Relaxed crystal structures

Ag(VO)2(PO4)2 (P21/c), relaxed in r2SCAN+U:
{"group": "P2_1/c", "cell": {"a": 5.254, "b": 8.12, "c": 16.938, "beta": 92.34}, "sites": [["Ag", "4e", 0.0582, 0.2175, 0.1824], ["V", "4e", 0.1472, 0.6334, 0.5708], ["V", "4e", 0.4636, 0.0329, 0.3514], ["P", "4e", 0.3516, 0.0773, 0.8167], ["P", "4e", 0.3682, 0.235, 0.516], ["O", "4e", 0.1105, 0.0322, 0.8594], ["O", "4e", 0.1382, 0.1461, 0.0123], ["O", "4e", 0.186, 0.6887, 0.1101], ["O", "4e", 0.2298, 0.5764, 0.8203], ["O", "4e", 0.3219, 0.5055, 0.2343], ["O", "4e", 0.3414, 0.1104, 0.4469], ["O", "4e", 0.3472, 0.1358, 0.5937], ["O", "4e", 0.3529, 0.2347, 0.3014], ["O", "4e", 0.3811, 0.6739, 0.4855], ["O", "4e", 0.4044, 0.5195, 0.6407]]}

KVO(PO4) (Pna21), relaxed in r2SCAN+U:
{"group": "Pna2_1", "cell": {"a": 12.764, "b": 6.371, "c": 10.495}, "sites": [["K", "4a", 0.3757, 0.7787, 0.312], ["K", "4a", 0.1044, 0.7035, 0.0673], ["V", "4a", 0.3742, 0.4943, 0.0018], ["V", "4a", 0.2473, 0.2711, 0.2546], ["P", "4a", 0.4973, 0.3333, 0.2634], ["P", "4a", 0.1807, 0.4974, 0.5174], ["O", "4a", 0.4821, 0.4788, 0.1485], ["O", "4a", 0.5094, 0.4741, 0.383], ["O", "4a", 0.3992, 0.1957, 0.2843], ["O", "4a", 0.5929, 0.1897, 0.2471], ["O", "4a", 0.2739, 0.4543, 0.1446], ["O", "4a", 0.2193, 0.0403, 0.3938], ["O", "4a", 0.1109, 0.3062, 0.5444], ["O", "4a", 0.1111, 0.6878, 0.488], ["O", "4a", 0.2536, 0.5337, 0.6333], ["O", "4a", 0.2553, 0.4537, 0.4048]]}

K3V5O14 (P31m), relaxed in r2SCAN+U:
{"group": "P31m", "cell": {"a": 8.648, "c": 5.063}, "sites": [["K", "3c", 0.6087, 0, 0], ["V", "3c", 0.2288, 0, 0.4789], ["V", "2b", "1/3", "2/3", 0.4673], ["O", "3c", 0.2491, 0, 0.7927], ["O", "2b", "1/3", "2/3", 0.7891], ["O", "3c", 0.8311, 0, 0.4098], ["O", "6d", 0.4613, 0.1684, 0.3492]]}

K2V3O6(PO4) (Pna21), relaxed in r2SCAN+U:
{"group": "Pna2_1", "cell": {"a": 13.265, "b": 6.379, "c": 10.635}, "sites": [["K", "4a", 0.3674, 0.771, 0.312], ["K", "4a", 0.104, 0.7055, 0.0721], ["V", "4a", 0.3705, 0.4938, 0.0065], ["V", "4a", 0.2478, 0.2728, 0.2591], ["V", "4a", 0.4984, 0.3261, 0.2692], ["P", "4a", 0.1851, 0.4974, 0.522], ["O", "4a", 0.4776, 0.4889, 0.1466], ["O", "4a", 0.5122, 0.4837, 0.3981], ["O", "4a", 0.3903, 0.1835, 0.2933], ["O", "4a", 0.6031, 0.1728, 0.2477], ["O", "4a", 0.2774, 0.4546, 0.1501], ["O", "4a", 0.2161, 0.0407, 0.3956], ["O", "4a", 0.1169, 0.3077, 0.5479], ["O", "4a", 0.1181, 0.6879, 0.4939], ["O", "4a", 0.2554, 0.5356, 0.6363], ["O", "4a", 0.2566, 0.452, 0.4102]]}

K2GeV3O10 (Pna21), relaxed in r2SCAN+U:
{"group": "Pna2_1", "cell": {"a": 13.196, "b": 6.518, "c": 10.562}, "sites": [["K", "4a", 0.3728, 0.77, 0.315], ["K", "4a", 0.1106, 0.6979, 0.0749], ["Ge", "4a", 0.3751, 0.5028, 0.0137], ["V", "4a", 0.2494, 0.2557, 0.2649], ["V", "4a", 0.5022, 0.3166, 0.263], ["V", "4a", 0.1842, 0.5054, 0.5159], ["O", "4a", 0.4828, 0.479, 0.1373], ["O", "4a", 0.5163, 0.4655, 0.3957], ["O", "4a", 0.3964, 0.1712, 0.2813], ["O", "4a", 0.6053, 0.1625, 0.2462], ["O", "4a", 0.2831, 0.4477, 0.1449], ["O", "4a", 0.2198, 0.064, 0.3897], ["O", "4a", 0.1112, 0.2923, 0.5504], ["O", "4a", 0.1138, 0.7189, 0.48], ["O", "4a", 0.2638, 0.5384, 0.6396], ["O", "4a", 0.2678, 0.4579, 0.398]]}

K2V3SbO10 (Pna21), relaxed in r2SCAN+U:
{"group": "Pna2_1", "cell": {"a": 13.346, "b": 6.706, "c": 10.87}, "sites": [["K", "4a", 0.3645, 0.7695, 0.315], ["K", "4a", 0.112, 0.6941, 0.076], ["Sb", "4a", 0.3742, 0.5003, 0.0178], ["V", "4a", 0.2519, 0.2527, 0.2696], ["V", "4a", 0.5033, 0.316, 0.2659], ["V", "4a", 0.1844, 0.5011, 0.5196], ["O", "4a", 0.4892, 0.4743, 0.139], ["O", "4a", 0.5132, 0.4681, 0.396], ["O", "4a", 0.4011, 0.1719, 0.2833], ["O", "4a", 0.6046, 0.1704, 0.2528], ["O", "4a", 0.2806, 0.4673, 0.152], ["O", "4a", 0.2274, 0.0452, 0.3953], ["O", "4a", 0.1076, 0.2968, 0.5532], ["O", "4a", 0.1125, 0.7078, 0.4831], ["O", "4a", 0.2583, 0.5411, 0.642], ["O", "4a", 0.2662, 0.4483, 0.4063]]}

K3V7O16 (Cm), relaxed in r2SCAN+U:
{"group": "Cm", "cell": {"a": 11.279, "b": 11.071, "c": 7.787, "beta": 91.21}, "sites": [["K", "2a", 0, 0, 0], ["K", "4b", 0.2311, 0.2417, 0.4882], ["V", "2a", 0.3276, 0, 0.141], ["V", "2a", 0.4514, 0, 0.526], ["V", "2a", 0.5888, 0, 0.161], ["V", "4b", 0.209, 0.2544, 0.0225], ["V", "4b", 0.4593, 0.1364, 0.8916], ["O", "2a", 0.3283, 0, 0.3919], ["O", "2a", 0.337, 0, 0.9085], ["O", "2a", 0.5666, 0, 0.9097], ["O", "2a", 0.5798, 0, 0.418], ["O", "4b", 0.0842, 0.2452, 0.8901], ["O", "4b", 0.2047, 0.125, 0.1453], ["O", "4b", 0.2076, 0.372, 0.166], ["O", "4b", 0.3317, 0.2646, 0.9021], ["O", "4b", 0.4412, 0.1306, 0.6453], ["O", "4b", 0.4556, 0.1168, 0.1389]]}

K4V7O16 (Cm), relaxed in r2SCAN+U:
{"group": "Cm", "cell": {"a": 11.45, "b": 11.019, "c": 7.887, "beta": 93.52}, "sites": [["K", "2a", 0, 0, 0], ["K", "2a", 0.2953, 0, 0.2591], ["K", "4b", 0.0079, 0.2805, 0.7165], ["V", "2a", 0.5996, 0, 0.3917], ["V", "2a", 0.7221, 0, 0.7853], ["V", "2a", 0.8523, 0, 0.4289], ["V", "4b", 0.2157, 0.3629, 0.1561], ["V", "4b", 0.4761, 0.2552, 0.2809], ["O", "2a", 0.5913, 0, 0.1643], ["O", "2a", 0.6012, 0, 0.6455], ["O", "2a", 0.8245, 0, 0.169], ["O", "2a", 0.8557, 0, 0.6956], ["O", "4b", 0.0958, 0.2273, 0.1578], ["O", "4b", 0.2087, 0.3709, 0.9036], ["O", "4b", 0.2237, 0.3807, 0.4048], ["O", "4b", 0.3519, 0.2456, 0.1524], ["O", "4b", 0.4735, 0.372, 0.423], ["O", "4b", 0.4766, 0.1258, 0.4039]]}

K4GeV7O20 (Pc), relaxed in r2SCAN+U:
{"group": "Pn", "cell": {"a": 10.718, "b": 13.202, "c": 6.565, "beta": 87.64}, "sites": [["K", "2a", 0.315, 0.1181, 0.77], ["K", "2a", 0.0771, 0.86, 0.6977], ["K", "2a", 0.8169, 0.3758, 0.2284], ["K", "2a", 0.5685, 0.6436, 0.2855], ["Ge", "2a", 0.0176, 0.1256, 0.5001], ["V", "2a", 0.2685, -0.0015, 0.2538], ["V", "2a", 0.2698, 0.2515, 0.3179], ["V", "2a", 0.5192, 0.9345, 0.5033], ["V", "2a", 0.5061, 0.3749, 0.5013], ["V", "2a", 0.7558, 0.4972, 0.7175], ["V", "2a", 0.7662, 0.248, 0.6788], ["V", "2a", 0.0251, 0.5685, 0.5002], ["O", "2a", 0.139, 0.2329, 0.4718], ["O", "2a", 0.3933, 0.2613, 0.4751], ["O", "2a", 0.2909, 0.1465, 0.1716], ["O", "2a", 0.2588, 0.357, 0.1688], ["O", "2a", 0.1475, 0.034, 0.445], ["O", "2a", 0.3933, 0.9684, 0.0624], ["O", "2a", 0.5529, 0.8619, 0.2886], ["O", "2a", 0.4853, 0.8643, 0.7183], ["O", "2a", 0.6437, 0.0105, 0.539], ["O", "2a", 0.4003, 0.0146, 0.4537], ["O", "2a", 0.6508, 0.265, 0.5148], ["O", "2a", 0.9033, 0.2344, 0.536], ["O", "2a", 0.7821, 0.357, 0.8201], ["O", "2a", 0.7459, 0.1451, 0.8337], ["O", "2a", 0.6532, 0.4697, 0.5405], ["O", "2a", 0.9085, 0.5311, 0.9604], ["O", "2a", 0.0542, 0.6432, 0.7037], ["O", "2a", 0.9921, 0.6404, 0.2948], ["O", "2a", 0.1507, 0.488, 0.4603], ["O", "2a", 0.9074, 0.4832, 0.5549]]}

K4V7SbO20 (Pc), relaxed in r2SCAN+U:
{"group": "Pn", "cell": {"a": 10.875, "b": 13.272, "c": 6.658, "beta": 89.17}, "sites": [["K", "2a", 0.315, 0.1157, 0.77], ["K", "2a", 0.0739, 0.8577, 0.6996], ["K", "2a", 0.8101, 0.3815, 0.2282], ["K", "2a", 0.5669, 0.639, 0.2899], ["Sb", "2a", 0.0176, 0.1252, 0.5007], ["V", "2a", 0.2668, -0.0012, 0.2526], ["V", "2a", 0.2693, 0.253, 0.318], ["V", "2a", 0.5185, 0.9339, 0.5018], ["V", "2a", 0.5055, 0.3751, 0.5001], ["V", "2a", 0.7548, 0.4973, 0.7195], ["V", "2a", 0.765, 0.2512, 0.6787], ["V", "2a", 0.0217, 0.5673, 0.498], ["O", "2a", 0.1417, 0.239, 0.4775], ["O", "2a", 0.396, 0.2612, 0.4676], ["O", "2a", 0.2836, 0.15, 0.1733], ["O", "2a", 0.2563, 0.3577, 0.1714], ["O", "2a", 0.1494, 0.0291, 0.4689], ["O", "2a", 0.3925, 0.9749, 0.0437], ["O", "2a", 0.5527, 0.856, 0.2974], ["O", "2a", 0.4842, 0.8593, 0.7081], ["O", "2a", 0.6394, 0.0096, 0.5406], ["O", "2a", 0.4028, 0.0132, 0.4497], ["O", "2a", 0.6474, 0.2676, 0.5184], ["O", "2a", 0.8996, 0.2405, 0.5322], ["O", "2a", 0.7836, 0.3588, 0.8206], ["O", "2a", 0.748, 0.1498, 0.8275], ["O", "2a", 0.6512, 0.4699, 0.5443], ["O", "2a", 0.9068, 0.5327, 0.9562], ["O", "2a", 0.0521, 0.6397, 0.7029], ["O", "2a", 0.9899, 0.638, 0.2917], ["O", "2a", 0.1467, 0.4896, 0.4549], ["O", "2a", 0.9036, 0.4854, 0.5554]]}

K2LiV3O9 (Pna21), relaxed in r2SCAN+U:
{"group": "Pna2_1", "cell": {"a": 13.182, "b": 6.485, "c": 10.854}, "sites": [["K", "4a", 0.3778, 0.7953, 0.315], ["K", "4a", 0.1067, 0.7143, 0.0808], ["Li", "4a", 0.391, 0.475, 0.0221], ["V", "4a", 0.2388, 0.2859, 0.2568], ["V", "4a", 0.4905, 0.3409, 0.279], ["V", "4a", 0.1837, 0.5418, 0.5152], ["O", "4a", 0.4743, 0.5137, 0.1682], ["O", "4a", 0.5045, 0.4719, 0.4086], ["O", "4a", 0.3775, 0.2011, 0.2968], ["O", "4a", 0.6012, 0.1898, 0.2488], ["O", "4a", 0.2678, 0.4927, 0.1824], ["O", "4a", 0.0651, 0.5011, 0.5532], ["O", "4a", 0.1946, 0.7652, 0.4421], ["O", "4a", 0.2596, 0.5609, 0.6542], ["O", "4a", 0.2317, 0.3327, 0.4261]]}

K8Ge3V13O40 (P1), relaxed in r2SCAN+U:
{"group": "P1", "cell": {"a": 10.663, "b": 13.195, "c": 6.542, "alpha": 89.69, "beta": 88.18, "gamma": 89.31}, "sites": [["K", "1a", 0.315, 0.12, 0.77], ["K", "1a", 0.8212, 0.8803, 0.2763], ["K", "1a", 0.0814, 0.8628, 0.7093], ["K", "1a", 0.5774, 0.1424, 0.1921], ["K", "1a", 0.8262, 0.3777, 0.2281], ["K", "1a", 0.3162, 0.6255, 0.7388], ["K", "1a", 0.568, 0.6471, 0.2867], ["K", "1a", 0.0867, 0.3646, 0.8086], ["Ge", "1a", 0.0196, 0.1314, 0.508], ["Ge", "1a", 0.5177, 0.8789, -0.0006], ["Ge", "1a", 0.5112, 0.3725, 0.488], ["V", "1a", 0.2706, 1.0041, 0.258], ["V", "1a", 0.7706, 0.0042, 0.7564], ["V", "1a", 0.2679, 0.2561, 0.3191], ["V", "1a", 0.7733, 0.7501, 0.8224], ["V", "1a", 0.5223, 0.9395, 0.5007], ["V", "1a", 0.0188, 0.0719, 0.012], ["V", "1a", 0.0129, 0.6231, 0.0216], ["V", "1a", 0.7524, 0.5016, 0.7051], ["V", "1a", 0.2731, 0.507, 0.254], ["V", "1a", 0.7617, 0.2536, 0.6798], ["V", "1a", 0.2706, 0.7588, 0.1898], ["V", "1a", 0.024, 0.5728, 0.52], ["V", "1a", 0.5285, 0.4382, 0.9869], ["O", "1a", 0.1395, 0.2395, 0.4809], ["O", "1a", 0.6399, 0.7708, 0.9685], ["O", "1a", 0.4, 0.2655, 0.4666], ["O", "1a", 0.8918, 0.7372, 0.9881], ["O", "1a", 0.286, 0.1524, 0.1692], ["O", "1a", 0.7981, 0.8573, 0.6813], ["O", "1a", 0.2551, 0.3606, 0.1723], ["O", "1a", 0.7638, 0.646, 0.6649], ["O", "1a", 0.1509, 0.0402, 0.4536], ["O", "1a", 0.6482, 0.9704, 0.9441], ["O", "1a", 0.3937, 0.975, 0.0619], ["O", "1a", 0.8965, 0.0372, 0.5699], ["O", "1a", 0.5557, 0.8658, 0.2875], ["O", "1a", 0.0526, 0.1447, 0.7967], ["O", "1a", 0.4857, 0.8711, 0.7166], ["O", "1a", 0.9855, 0.1436, 0.2258], ["O", "1a", 0.6491, 0.0127, 0.5352], ["O", "1a", 0.1424, 0.993, 0.0475], ["O", "1a", 0.406, 0.0242, 0.4504], ["O", "1a", 0.8991, 0.9929, 0.9654], ["O", "1a", 0.6433, 0.274, 0.5082], ["O", "1a", 0.1492, 0.7431, 0.0365], ["O", "1a", 0.8991, 0.24, 0.5417], ["O", "1a", 0.4035, 0.772, 0.0344], ["O", "1a", 0.771, 0.3615, 0.8217], ["O", "1a", 0.2945, 0.652, 0.3349], ["O", "1a", 0.7409, 0.1508, 0.8319], ["O", "1a", 0.2545, 0.8628, 0.3449], ["O", "1a", 0.6492, 0.4745, 0.5236], ["O", "1a", 0.1615, 0.54, 0.0759], ["O", "1a", 0.9169, 0.529, 0.9808], ["O", "1a", 0.4001, 0.4727, 0.4445], ["O", "1a", 0.0554, 0.6467, 0.7243], ["O", "1a", 0.5579, 0.3641, 0.1984], ["O", "1a", 0.9921, 0.646, 0.3147], ["O", "1a", 0.4913, 0.3689, 0.7753], ["O", "1a", 0.1518, 0.496, 0.4829], ["O", "1a", 0.6497, 0.5218, 0.947], ["O", "1a", 0.9077, 0.483, 0.5673], ["O", "1a", 0.4108, 0.5192, 0.0467]]}

K4V7SbO20 (Pm), relaxed in r2SCAN+U:
{"group": "Pm", "cell": {"a": 11.242, "b": 7.373, "c": 5.67, "beta": 90.31}, "sites": [["K", "1a", 0.7491, 0, 0.1263], ["K", "1b", 0.75, 0.5, 0.13], ["K", "2c", 0.2438, 0.25, 0.9033], ["Sb", "1a", 0.3981, 0, 0.4131], ["V", "1a", 0.0905, 0, 0.4092], ["V", "1b", 0.4044, 0.5, 0.4126], ["V", "1b", 0.0978, 0.5, 0.4241], ["V", "2c", 0.5984, 0.2537, 0.6149], ["V", "2c", 0.9, 0.2507, 0.6097], ["O", "1a", 0.2441, 0, 0.5557], ["O", "1a", 0.5731, 0, 0.5026], ["O", "1a", 0.9274, 0, 0.5276], ["O", "1a", 0.3829, 0, 0.0917], ["O", "1a", 0.0997, 0, 0.1266], ["O", "1b", 0.2431, 0.5, 0.5297], ["O", "1b", 0.5741, 0.5, 0.5027], ["O", "1b", 0.9283, 0.5, 0.5276], ["O", "1b", 0.3899, 0.5, 0.1313], ["O", "1b", 0.1045, 0.5, 0.1418], ["O", "2c", 0.7561, 0.2509, 0.4926], ["O", "2c", 0.428, 0.2518, 0.5294], ["O", "2c", 0.065, 0.2555, 0.5092], ["O", "2c", 0.615, 0.2536, 0.896], ["O", "2c", 0.8889, 0.2511, 0.8912]]}
